Relaxed structures: F-43m GaP(110) on F-43m AlAs(110)

1 cell of GaP(110) on 1 of AlAs(110), with [1-10] along [1-10]; the film is strained by +4.3% and +4.3% in the plane and −1.8% along its normal. The learned potential PET-MAD placed the film on the substrate, for up to three pairs of terminations. DFT then relaxed up to 6 Å on each side of the interface, with the rest of the substrate held and the rest of the film rigid, and the same atoms of each slab alone.

The strained slab of F-43m GaP(110) alone (10 Ga and 10 P atoms), relaxed in r2SCAN+rVV10:
20
Lattice="4.0073 0 0 0 5.6672 0 0 0 30.72" pbc="T T F"
P 4.002 1.292 6.738
Ga 1.998 2.41 7.309
Ga 0.002 5.617 8.703
P 2.003 4.25 8.758
P 0.001 1.382 10.637
Ga 2.007 2.774 10.661
P 2.004 4.236 12.529
Ga 4.007 5.619 12.529
P 0 1.402 14.416
Ga 2.003 2.786 14.416
P 2.004 4.236 16.303
Ga 4.007 5.619 16.303
P 0 1.402 18.19
Ga 2.003 2.786 18.189
P 2.008 4.215 20.083
Ga 0.004 5.606 20.057
P 0.007 1.414 21.962
Ga 2.012 2.78 22.017
Ga 0.003 5.237 23.41
P 2.009 4.121 23.982
